Relaxed surfaces of Hf2V2Si3 (P21/c)

Miller indices refer to the conventional cell with roughly a = 10.0 Å, b = 6.7 Å, c = 6.6 Å, beta = 102.5°. A slab's termination, or an adsorbate's site, needn't be the most stable one. Unless it was free, the lattice is the bulk crystal's, which may come from another functional.

A (21-1) slab (24 Hf, 36 Si and 24 V atoms), relaxed in r2SCAN:
84
Lattice="9.2285 0 0 1.6659 12.5985 0 0 0 25.5096" pbc="T T F"
Si 0.758 5.505 7.332
V 2.222 3.653 7.813
Hf 8.546 3.262 7.894
Hf 10.115 8.124 7.881
Si 2.06 10.663 7.875
Si 8.957 10.668 7.879
Si 1.336 1.39 7.964
Si 6.353 1.664 8.229
V 8.426 0.271 8.428
V 3.023 6.017 8.532
V 7.873 6.131 8.613
Si 5.527 11.297 8.734
Si 5.484 6.902 8.885
Hf 5.514 4.182 9.035
Hf 3.888 9.177 9.077
Hf 7.137 9.155 9.079
Hf 3.809 1.38 9.242
V 3.19 12.031 9.685
V 7.879 12.088 9.663
Si 3.027 3.961 9.949
V 0.878 5.401 9.9
Si 7.951 4.237 10.208
Si 2.122 7.611 10.214
Si 8.946 7.646 10.228
Hf 10.143 10.078 10.363
Hf 0.824 2.357 10.479
Si 8.495 0.068 10.737
V 6.913 2.043 10.686
V 7.087 6.391 11.136
Si 5.509 8.315 11.055
Hf 3.984 6.064 11.356
Hf 5.535 10.928 11.434
Si 2.682 0.799 11.621
Si 5.062 0.778 11.612
Si 6.027 4.181 11.715
V 3.917 2.987 12.013
Si 1.815 4.404 12.026
V 7.79 8.979 12.042
V 3.247 9.002 12.086
Si 8.505 1.546 12.585
Hf 0.933 7.007 12.63
Hf 2.549 11.902 12.752
Hf 8.555 11.902 12.758
Hf 8.506 4.198 12.88
Si 10.163 9.66 12.925
V 6.192 2.204 13.424
V 1.648 2.227 13.468
Si 7.624 6.801 13.483
V 5.522 8.219 13.497
Si 3.412 7.025 13.795
Si 4.377 10.428 13.897
Si 6.757 10.406 13.888
Hf 3.904 0.277 14.075
Hf 5.455 5.142 14.154
V 2.351 4.815 14.374
Si 3.929 2.891 14.455
V 2.526 9.163 14.824
Si 10.173 11.138 14.773
Hf 8.615 8.848 15.031
Hf 8.524 1.128 15.146
Si 0.493 3.56 15.281
Si 7.317 3.595 15.295
Si 1.487 6.968 15.301
V 8.561 5.805 15.61
Si 6.412 7.245 15.561
V 3.226 11.716 15.846
V 7.915 11.773 15.825
Hf 5.63 9.825 16.268
Hf 5.551 2.029 16.432
Hf 2.301 2.05 16.43
Hf 3.925 7.024 16.475
Si 3.955 4.303 16.625
Si 5.578 12.507 16.775
V 1.565 5.075 16.897
V 6.416 5.188 16.977
V 10.242 10.935 17.082
Si 3.086 9.542 17.281
Si 8.102 9.816 17.546
Si 0.482 0.537 17.631
Si 7.378 0.542 17.635
Hf 8.552 3.082 17.628
Hf 10.121 7.943 17.616
V 7.216 7.553 17.696
Si 8.68 5.701 18.178

A (100) slab (16 Hf, 24 Si and 16 V atoms), relaxed in r2SCAN:
56
Lattice="6.4883 0 0 0 6.5626 0 0 0 34.04" pbc="T T F"
Si 1.188 3.506 7.581
Si 4.433 6.338 7.581
Hf 2.221 1.11 8.267
Hf 5.465 2.171 8.267
V 3.212 4.418 8.591
V 6.456 5.426 8.591
Si 0.258 0.84 10.128
Si 3.503 2.441 10.128
Si 5.182 4.137 10.13
Si 1.938 5.707 10.13
V 1.116 3.293 10.212
V 4.36 6.551 10.212
Hf 2.244 1.13 12.011
Hf 5.488 2.151 12.011
Hf 3.213 4.415 12.024
Hf 6.457 5.429 12.024
V 4.33 0.027 13.944
Si 0.274 0.837 13.894
Si 3.518 2.444 13.894
V 1.086 3.254 13.944
Si 5.197 4.137 13.913
Si 1.953 5.707 13.913
V 2.221 1.133 15.46
V 5.465 2.148 15.46
Hf 3.272 4.404 15.84
Hf 0.028 5.44 15.84
Si 4.338 0.269 16.526
Si 1.094 3.012 16.526
Si 5.394 3.551 17.514
Si 2.15 6.293 17.514
Hf 6.461 1.123 18.2
Hf 3.216 2.159 18.2
V 1.024 4.414 18.58
V 4.268 5.43 18.58
Si 4.535 0.856 20.127
Si 1.291 2.425 20.127
V 5.403 3.309 20.096
Si 2.97 4.119 20.146
Si 6.214 5.725 20.146
V 2.158 6.535 20.096
Hf 0.032 1.134 22.016
Hf 3.276 2.147 22.016
Hf 1 4.411 22.029
Hf 4.244 5.433 22.029
V 2.128 0.012 23.828
V 5.373 3.269 23.828
Si 4.551 0.856 23.91
Si 1.307 2.425 23.91
Si 2.986 4.122 23.912
Si 6.23 5.722 23.912
V 0.032 1.137 25.449
V 3.276 2.144 25.449
Hf 1.023 4.391 25.773
Hf 4.267 5.452 25.773
Si 2.056 0.224 26.459
Si 5.3 3.057 26.459

A (101) slab (24 Hf, 36 Si and 24 V atoms), relaxed in r2SCAN:
84
Lattice="6.5626 0 0 0 13.2683 0 0 0 28.6752" pbc="T T F"
Si 0.278 1.16 7.547
Si 2.348 5.75 7.458
Si 0.865 10.678 7.458
Hf 2.085 3.058 7.938
Hf 1.071 8 7.944
V 1.964 12.738 7.874
V 0.038 5.292 8.397
V 3.143 10.322 8.374
Si 4.177 4.672 8.612
Hf 4.441 7.369 8.605
Si 5.607 9.713 8.604
Hf 5.5 12.412 8.752
Si 3.551 1.071 8.889
V 5.477 2.609 8.896
Si 2.454 8.605 10.027
Si 3.031 12.192 9.98
Si 0.841 3.661 10.075
V 1.113 10.631 10.059
Hf 1.113 0.881 10.246
Hf 2.18 5.882 10.287
V 3.32 3.047 10.609
V 0.013 8.097 10.613
Hf 5.394 5.244 11.015
Hf 4.422 10.223 11.091
V 4.425 0.504 11.254
Si 5.725 2.541 11.325
Si 4.143 7.515 11.305
Si 6.285 12.212 11.404
Si 0.275 10.022 12.371
Si 2.433 1.516 12.462
Si 0.825 6.472 12.467
V 2.159 8.491 12.532
Hf 2.157 12.043 12.65
Hf 1.125 3.764 12.771
V 6.535 0.899 13.096
V 3.251 5.984 13.133
Hf 4.398 3.125 13.487
Hf 5.443 8.099 13.586
Si 4.118 0.398 13.737
V 5.437 11.624 13.699
Si 5.702 5.379 13.763
Si 3.553 10.095 13.828
Si 3.01 7.925 14.847
Si 2.445 4.353 14.938
Si 0.86 12.641 14.912
V 1.125 6.396 14.976
Hf 1.12 9.92 15.089
Hf 2.165 1.626 15.188
V 3.312 12.036 15.542
V 0.028 3.852 15.579
Hf 5.438 0.987 15.904
Hf 4.405 5.976 16.026
V 4.404 9.529 16.143
Si 4.13 3.235 16.213
Si 5.737 11.548 16.208
Si 6.288 7.997 16.304
Si 0.278 5.808 17.271
Si 0.838 2.211 17.35
V 2.137 4.247 17.421
Si 2.42 10.504 17.371
Hf 2.14 7.797 17.584
Hf 1.168 12.776 17.661
V 3.243 1.704 18.066
V 6.549 9.923 18.062
Hf 5.45 3.87 18.429
Hf 4.383 12.137 18.388
Si 5.722 1.091 18.6
V 5.45 7.389 18.616
Si 4.109 9.415 18.648
Si 3.532 5.827 18.695
V 1.086 2.143 19.779
Si 3.011 3.68 19.786
Hf 1.063 5.608 19.923
Si 2.385 0.08 20.063
Si 0.956 8.307 20.071
Hf 2.121 10.65 20.07
V 3.42 7.698 20.301
V 6.524 12.728 20.278
Hf 4.477 1.693 20.737
Hf 5.491 10.02 20.731
V 4.598 5.282 20.801
Si 6.285 3.591 21.128
Si 5.698 7.342 21.217
Si 4.215 12.27 21.217

A (110) slab (16 Hf, 24 Si and 16 V atoms), relaxed in r2SCAN:
56
Lattice="6.4883 0 0 2.22 11.97 0 0 0 25.3942" pbc="T T F"
Si 2.074 2.085 7.433
Si 7.667 9.97 7.671
Hf 5.579 11.737 7.671
Si 3.492 7.104 8.145
Hf 2.247 4.773 8.225
Hf 6.546 0.339 8.431
V 4.297 2.477 8.477
Si 6.738 3.041 8.691
V 7.707 7.758 8.915
Hf 5.53 5.368 9.027
V 3.112 9.487 9.107
Si 5.201 8.032 9.472
V 6.513 10.045 9.917
Si 4.37 0.532 9.973
V 2.236 1.937 10.047
Si 4.351 11.386 9.992
Si 3.543 3.968 10.279
V 5.509 2.485 10.849
V 1.094 4.34 10.913
Hf 3.263 6.612 10.906
Si 1.946 8.874 11.044
V 4.385 9.365 11.625
Hf 2.197 11.59 11.562
Si 5.223 4.88 11.687
Hf 6.435 7.185 11.71
Si 1.106 2.06 12.211
Hf 3.191 0.179 12.424
Si 6.766 9.838 12.428
Hf 3.297 3.419 12.97
Si 1.942 5.73 12.966
Si 5.382 1.538 13.183
Hf 2.273 8.383 13.684
Si 3.486 10.688 13.707
Hf 6.512 3.978 13.832
V 4.323 6.203 13.769
Si 6.762 6.694 14.351
V 0.979 1.113 14.545
Hf 5.445 8.956 14.489
V 7.614 11.228 14.482
Si 5.165 11.6 15.115
V 4.252 1.661 15.347
Si 2.118 3.066 15.421
Si 4.357 4.182 15.402
V 2.196 5.523 15.477
Si 3.507 7.536 15.922
V 5.597 6.081 16.287
Hf 3.178 10.2 16.368
V 7.489 7.81 16.479
Si 6.239 0.557 16.703
V 2.191 1.121 16.918
Hf 6.431 3.259 16.964
Si 5.217 8.464 17.249
Hf 6.461 10.795 17.17
Hf 3.13 3.831 17.723
Si 1.042 5.598 17.724
Si 4.414 1.513 17.961

A (320) slab (40 Hf, 60 Si and 40 V atoms), relaxed in r2SCAN:
140
Lattice="6.4883 0 0 -2.0483 28.0795 0 0 0 25.8975" pbc="T T F"
Si 3.439 2.036 7.437
Si 4.227 16.05 7.441
Si -0.863 21.21 7.636
Si 5.666 11.176 7.715
Si 0.041 25.112 7.709
Hf 4.493 18.749 7.76
Hf 0.166 27.853 8.012
V 3.371 4.513 8.073
Si 0.195 7.567 8.051
Hf -0.984 13.861 8.07
Si 4.498 6.631 8.245
V 4.668 9.114 8.159
Hf 1.19 22.798 8.35
V 1.187 2.469 8.377
V 0.02 16.573 8.358
Si 5.277 3.087 8.481
Si 2.429 17.219 8.538
Hf 1.121 19.531 8.455
Si 3.345 21.061 8.542
V 3.369 11.557 8.579
Hf 5.54 0.432 8.653
V -0.046 5.163 8.684
Hf 2.163 14.521 8.684
V 2.244 25.643 8.676
Si -1.812 26.175 8.749
V 1.059 9.741 8.769
Si 1.007 12.195 8.818
Hf 4.548 23.483 9.011
Hf 2.234 7.062 9.784
Si 1.927 4.287 9.884
Si -0.764 18.337 9.942
Si 3.291 9.586 10.052
Si 4.159 13.343 10.17
V -1.04 20.865 10.18
Si 1.49 27.42 10.175
Hf 3.269 2.051 10.279
V 4.411 4.897 10.305
Hf 4.418 16.118 10.282
V 0.167 25.386 10.307
V 3.326 19.035 10.422
Si 2.32 23.98 10.464
Hf 5.445 7.816 10.612
Hf 5.533 11.062 10.56
V -0.951 27.939 10.71
V 0.066 13.98 10.771
Si 0.097 22.931 10.795
V 2.243 21.557 10.857
Hf -0.026 2.76 10.958
Hf 1.248 16.837 10.984
V 3.453 26.07 10.991
Si 0.298 5.531 11.076
Si 0.904 19.556 11.1
Si 1.134 9.246 11.151
Hf 2.243 11.782 11.297
Si 5.227 0.499 11.366
Si 2.481 14.547 11.364
Si 3.511 6.601 12.127
Si 4.16 20.66 12.209
Hf 4.406 23.416 12.244
Si -0.949 25.941 12.415
Si 1.957 1.617 12.503
V 3.252 9.099 12.498
Si -0.744 15.698 12.517
Hf 2.239 4.358 12.605
Hf -1.042 18.421 12.627
V 4.432 13.665 12.671
V 1.138 7.26 12.786
Si 0.073 12.292 12.788
V 0.093 21.272 12.765
Hf 1.236 27.415 12.906
Hf 1.155 24.142 12.991
V 4.347 2.206 13.132
Si 4.367 11.187 13.11
V 3.302 16.218 13.112
V 0.008 9.814 13.227
Hf 5.482 5.057 13.271
Hf 2.201 19.12 13.292
Si 5.184 7.78 13.381
V 1.188 14.379 13.4
Si 2.483 21.861 13.395
Si 3.341 25.616 13.483
Hf 0.034 0.062 13.654
Si 0.28 2.818 13.688
Si 0.929 16.877 13.771
Si 1.959 8.931 14.534
Si -0.787 22.98 14.531
Hf 2.197 11.696 14.6
Si 3.306 14.232 14.746
Si 3.536 3.922 14.798
Si 4.142 17.947 14.821
Hf 3.192 6.641 14.914
Hf 4.466 20.718 14.94
V -1.061 25.487 14.906
V 2.197 1.921 15.041
Si 4.343 0.548 15.102
V 4.374 9.499 15.126
V 3.343 23.619 15.188
Hf 5.395 12.416 15.337
Hf -1.005 15.662 15.285
Si 0.072 27.577 15.433
V 1.114 4.443 15.475
Hf 0.022 7.36 15.616
V 0.029 18.581 15.592
Hf 1.171 21.427 15.618
V 2.225 26.172 15.591
V 5.48 2.613 15.718
Si 0.281 10.135 15.728
Si 0.902 24.137 15.722
Si 1.149 13.892 15.846
Si 5.204 5.141 15.956
Si 2.513 19.192 16.013
Hf 2.206 16.416 16.113
Hf 4.332 28.074 16.887
Si 3.433 11.284 17.079
V 3.381 13.737 17.129
Si 4.204 25.382 17.149
Hf 2.277 8.957 17.214
V 4.486 18.316 17.213
Hf -1.1 23.046 17.244
V 0.148 25.915 17.222
V 1.071 11.921 17.318
Si 1.095 2.417 17.355
Hf 3.319 3.947 17.443
Si 2.011 6.259 17.36
Si -0.837 20.391 17.416
Hf 3.25 0.68 17.548
V 4.42 6.905 17.54
V 3.253 21.009 17.52
V -0.228 14.364 17.739
Si -0.058 16.847 17.653
Hf 5.424 9.617 17.828
Si 4.245 15.911 17.847
V 1.069 18.966 17.824
Hf 2.225 23.705 17.886
Hf -0.053 4.729 18.137
Si 5.262 12.302 18.182
Si 2.351 26.446 18.188
Si 5.303 2.268 18.262
Si 0.213 7.428 18.457
Si 1.001 21.442 18.461

A (210) slab (24 Hf, 36 Si and 24 V atoms), relaxed in r2SCAN:
84
Lattice="6.4883 0 0 2.22 16.5071 0 0 0 27.0634" pbc="T T F"
Si 3.412 0.941 7.501
Si 4.461 5.561 7.745
V 3.301 3.494 7.787
V 6.383 4.221 8.341
V 1.15 1.498 8.362
Si 5.235 2.148 8.396
Si 4.302 12.532 8.439
Hf 4.414 15.288 8.364
Si 3.408 8.679 8.891
Hf 7.737 16.03 8.904
Hf 2.245 6.162 9.197
V 6.5 13.194 9.32
Si 2.446 13.729 9.325
Hf 5.464 10.321 9.357
Si 1.888 3.488 9.621
Hf 5.435 7.029 9.776
Si 7.629 8.615 9.772
Hf 2.324 11.087 9.933
V 4.38 4.12 9.99
Hf 3.236 1.337 10.31
Si 6.762 4.906 10.63
Si 5.739 15.149 10.57
Hf 6.433 2.137 10.892
V 4.433 13.141 10.972
V 3.301 15.742 11.03
Si 6.589 11.771 11.303
V 3.218 8.627 11.424
Si 3.51 6.095 11.499
V 7.71 13.921 11.554
Si 7.428 16.456 11.592
Si 4.376 10.758 11.774
V 1.142 6.914 11.933
V 6.539 9.417 12.008
Hf 2.226 3.947 12.314
Si 5.191 7.46 12.486
Si 1.94 1.219 12.579
Hf 5.465 4.736 12.884
Si 3.317 13.992 12.979
V 4.327 1.901 13.111
Hf 2.201 11.46 13.143
Hf 5.498 15.519 13.28
Si 1.965 8.726 13.482
Si 6.743 2.563 13.582
Hf 5.431 12.277 13.784
Hf 2.239 16.336 13.921
V 4.381 9.388 13.952
Si 7.612 13.804 14.084
Hf 3.243 6.553 14.179
Si 6.769 10.07 14.484
Si 3.517 3.829 14.578
Hf 6.483 7.341 14.749
V 2.169 1.872 15.056
V 1.078 4.375 15.13
Si 4.333 0.531 15.289
Si 3.501 11.34 15.471
V 3.218 13.875 15.509
V 5.49 2.662 15.639
Si 5.198 5.193 15.565
Si 4.339 16.025 15.76
V 7.627 12.054 16.034
V 6.495 14.655 16.091
Hf 2.275 9.152 16.171
Si 1.946 6.383 16.433
Si 5.189 12.647 16.493
Hf 5.473 9.952 16.753
Hf 6.385 0.202 17.131
V 4.328 7.169 17.074
Si 1.079 2.674 17.292
Hf 3.274 4.26 17.287
Si 6.821 7.801 17.442
Hf 3.244 0.967 17.706
Si 1.994 14.067 17.738
V 4.428 14.602 17.743
Hf 6.464 5.127 17.867
Si 5.301 2.61 18.173
Hf 3.192 11.766 18.159
Si 6.627 15.264 18.625
V 2.325 7.068 18.723
Si 3.473 9.141 18.668
V 7.558 9.791 18.701
Hf 6.514 12.509 18.7
Si 4.247 5.727 19.319
V 5.408 7.795 19.277
Si 5.296 10.347 19.563

A (20-1) slab (24 Hf, 36 Si and 24 V atoms), relaxed in r2SCAN:
84
Lattice="6.5626 0 0 0 14.6941 0 0 0 27.7239" pbc="T T F"
Si 2.366 10.44 7.399
Si 1.013 5.451 7.953
V 2.332 12.963 7.999
Hf 1.125 8.215 8.083
Si 3.063 0.53 8.261
V 0.085 10.871 8.293
Hf 5.405 13.903 8.265
Si 6.183 1.937 8.376
Si 4.248 11.542 8.35
Hf 2.07 3.144 8.664
Hf 4.468 8.879 8.668
V 3.328 5.972 8.808
Si 5.722 6.616 8.927
V 5.524 4.207 9.097
Si 0.803 12.731 9.732
V 1.137 0.544 9.875
Si 2.452 7.791 10.231
Hf 2.193 10.543 10.226
V 3.261 13.362 10.195
Hf 4.397 1.584 10.368
Si 3.565 4.232 10.538
Si 0.254 2.795 10.589
Hf 1.111 5.518 10.759
V 6.55 8.418 10.78
Hf 5.409 11.255 10.852
Si 5.719 14.002 10.886
V 4.443 6.525 11.132
Si 4.139 9.025 11.366
Si 2.435 0.431 11.917
V 2.14 2.935 12.107
Si 0.841 10.172 12.436
Hf 1.131 12.907 12.445
V 0.026 1.069 12.482
Hf 5.451 3.968 12.552
Si 6.295 6.674 12.738
Si 3.023 5.22 12.752
Hf 2.166 7.91 12.966
Si 4.124 1.694 13.067
V 3.311 10.784 13.061
Hf 4.41 13.642 13.103
V 5.424 8.936 13.422
Si 5.721 11.42 13.576
Si 0.842 2.829 14.148
V 1.139 5.313 14.302
Hf 2.152 0.607 14.621
V 3.252 3.465 14.663
Si 2.438 12.555 14.657
Hf 4.397 6.339 14.758
Si 0.268 7.575 14.986
Si 3.539 9.029 14.972
Hf 1.112 10.281 15.172
V 6.537 13.18 15.242
Hf 5.431 1.342 15.279
Si 5.721 4.077 15.287
V 4.423 11.314 15.617
Si 4.127 13.818 15.807
Si 2.424 5.224 16.358
V 2.119 7.724 16.591
Si 0.844 0.247 16.838
Hf 1.154 2.994 16.872
V 0.012 5.831 16.944
Hf 5.452 8.731 16.965
Si 6.309 11.454 17.135
Si 2.997 10.017 17.186
Hf 2.166 12.665 17.356
V 3.301 0.887 17.529
Hf 4.369 3.706 17.498
Si 4.111 6.458 17.493
V 5.426 13.705 17.849
Si 5.76 1.518 17.992
V 1.039 10.042 18.627
Si 0.84 7.633 18.797
V 3.235 8.277 18.916
Hf 2.095 5.37 19.056
Hf 4.492 11.105 19.06
Si 0.379 12.312 19.348
Si 2.315 2.707 19.374
V 6.478 3.378 19.431
Hf 1.158 0.346 19.458
Si 3.5 13.719 19.463
Hf 5.437 6.034 19.641
V 4.231 1.286 19.725
Si 5.55 8.798 19.771
Si 4.197 3.809 20.325

A (11-1) slab (24 Hf, 36 Si and 24 V atoms), relaxed in r2SCAN:
84
Lattice="9.2285 0 0 -3.0009 10.4606 0 0 0 29.3109" pbc="T T F"
Si 5.4 3.051 7.518
Hf 0.718 1.3 8.696
V 7.564 3.251 8.694
V 3.25 3.265 8.787
Hf 5.433 5.306 8.799
Si 7.399 0.875 9.086
Si 3.304 0.886 9.319
Si 0.822 3.881 9.325
Hf 2.39 9.562 9.356
Si 6.612 7.671 9.492
Si 4.274 7.7 9.579
V -0.802 9.181 9.568
V 5.37 2.14 9.839
Hf -0.796 5.896 10.3
Hf 2.475 5.895 10.284
V 5.488 9.661 10.685
Si 6.665 4.073 10.834
Si 0.866 7.979 10.758
Si 4.265 4.104 10.867
Si 1.376 0.4 11.043
V 2.411 2.61 11.233
Hf 8.525 2.233 11.317
Si 6.394 0.471 11.374
Hf 5.468 6.376 11.749
V -1.445 8.415 11.814
Si 0.846 4.425 11.866
V 3.196 8.394 11.88
Hf 0.848 10.435 12.059
Hf 5.477 2.682 12.875
V 3.122 4.732 13.003
V 7.803 4.745 13.027
Si 5.492 8.699 12.953
Hf 0.882 6.758 13.107
Hf 0.809 0.442 13.611
Si 2.946 2.189 13.574
V 6.916 0.063 13.689
Si 7.967 2.312 13.933
Si 5.494 5.096 14.038
V 0.864 3.502 14.136
Si -0.319 9.037 14.096
Si 2.064 9.02 14.099
Hf 3.907 7.241 14.646
Hf 7.093 7.236 14.665
V 3.907 0.515 15.175
Si 2.09 5.44 15.215
Si -0.294 5.457 15.212
Si 5.505 9.381 15.273
Si 6.033 1.704 15.378
V 7.084 3.954 15.622
Si 1.826 1.827 15.737
Hf 3.963 3.574 15.699
Hf 0.889 7.719 16.204
V -1.351 9.745 16.308
V 3.197 9.732 16.284
Hf 8.524 1.335 16.436
Si 5.507 5.778 16.358
Hf 0.923 4.042 17.252
V -1.425 6.083 17.43
Si 0.925 10.052 17.445
V 3.216 6.062 17.497
Hf 5.532 8.101 17.562
Si 7.607 3.546 17.937
Hf 5.476 1.783 17.994
V 2.361 1.406 18.078
Si 3.395 3.616 18.268
Si -2.494 10.373 18.444
Si 4.334 10.404 18.477
V 5.511 4.816 18.626
Si 0.905 6.498 18.553
Hf -0.704 8.582 19.027
Hf 2.567 8.582 19.011
V 8.63 1.876 19.472
V 2.573 5.296 19.743
Si 6.726 6.777 19.732
Si 4.387 6.806 19.819
Si 3.95 0.135 19.986
Si 1.468 3.13 19.991
Hf -0.619 4.915 19.954
Si 6.601 3.142 20.225
V 1.522 0.751 20.524
Hf 5.566 9.171 20.511
V 6.437 0.766 20.617
Hf 4.054 2.716 20.615
Si 8.6 0.965 21.793

A (111) slab (24 Hf, 36 Si and 24 V atoms), relaxed in r2SCAN:
84
Lattice="9.2285 0 0 -3.106 11.7712 0 0 0 26.6496" pbc="T T F"
Si 5.408 10.49 7.363
Hf 0.66 0.871 7.732
V 2.37 4.162 7.985
Si 4.277 5.523 8.24
Hf 5.431 8.011 8.157
Si 6.635 5.445 8.356
V 3.127 10.031 8.543
V -1.577 10.046 8.649
Si 2.851 2.043 8.759
Hf 5.344 3.087 8.859
V 0.634 11.55 8.891
Si 7.818 2.036 9.027
Si 0.79 9.175 9.038
Si 0.621 4.92 9.317
Si 5.957 0.499 9.545
Hf 2.39 7.007 9.454
Hf -0.91 7.11 9.478
Si 1.68 0.31 10.088
Hf 5.297 11.167 10.124
V 0.702 2.594 10.174
V 3.039 4.25 10.274
V 7.674 4.198 10.389
Si 4.137 8.709 10.407
Si 6.531 8.712 10.441
Hf 5.349 6.262 10.749
V -0.8 10.011 11.195
Hf 3.858 1.409 11.305
Si 5.381 3.715 11.341
Si 0.763 8.077 11.36
Hf 2.262 10.35 11.39
V 6.973 1.737 11.512
Hf 0.762 5.518 11.95
Si -0.407 3.072 12.35
Si 1.982 3.07 12.309
V -1.546 7.533 12.352
V 3.099 7.497 12.361
V 5.376 9.195 12.583
Hf 0.812 0.614 12.698
Si 4.415 11.487 12.766
Si 0.179 11.292 13.093
Hf 3.787 4.664 13.344
Hf 7.003 4.68 13.306
Si 5.385 6.893 13.296
Si 5.404 2.451 13.353
Si -1.724 9.823 13.556
Si 3.269 9.628 13.883
Hf 0.749 8.73 13.952
V 5.413 0.149 14.066
V 3.107 1.811 14.298
V 7.691 1.847 14.288
Si -0.421 6.274 14.34
Si 1.968 6.272 14.3
Hf 0.799 3.826 14.7
V 3.816 7.607 15.137
Si 0.798 1.267 15.289
Si 5.408 5.629 15.309
Hf 6.932 7.935 15.345
Hf 5.422 10.765 15.26
V -0.745 11.104 15.455
Hf 5.44 3.081 15.9
Si 4.259 0.632 16.208
Si 6.653 0.635 16.243
V 3.115 5.146 16.261
V 7.751 5.094 16.376
V 0.858 6.75 16.475
Hf 2.387 9.948 16.526
Si -0.119 9.034 16.562
Si 4.832 8.844 17.105
Hf 2.47 2.234 17.171
Hf 8.4 2.337 17.195
Si 0.94 4.424 17.332
Si 0.77 0.169 17.612
Si 2.971 7.307 17.623
Hf 5.445 6.257 17.79
V -2.179 9.565 17.759
Si -1.29 7.3 17.891
V 0.032 11.069 18
V 4.556 11.084 18.106
Si 4.155 3.899 18.294
Si 6.513 3.82 18.409
Hf 5.359 1.333 18.492
V -0.809 5.182 18.664
Hf 0.9 8.473 18.918
Si 2.276 10.625 19.286
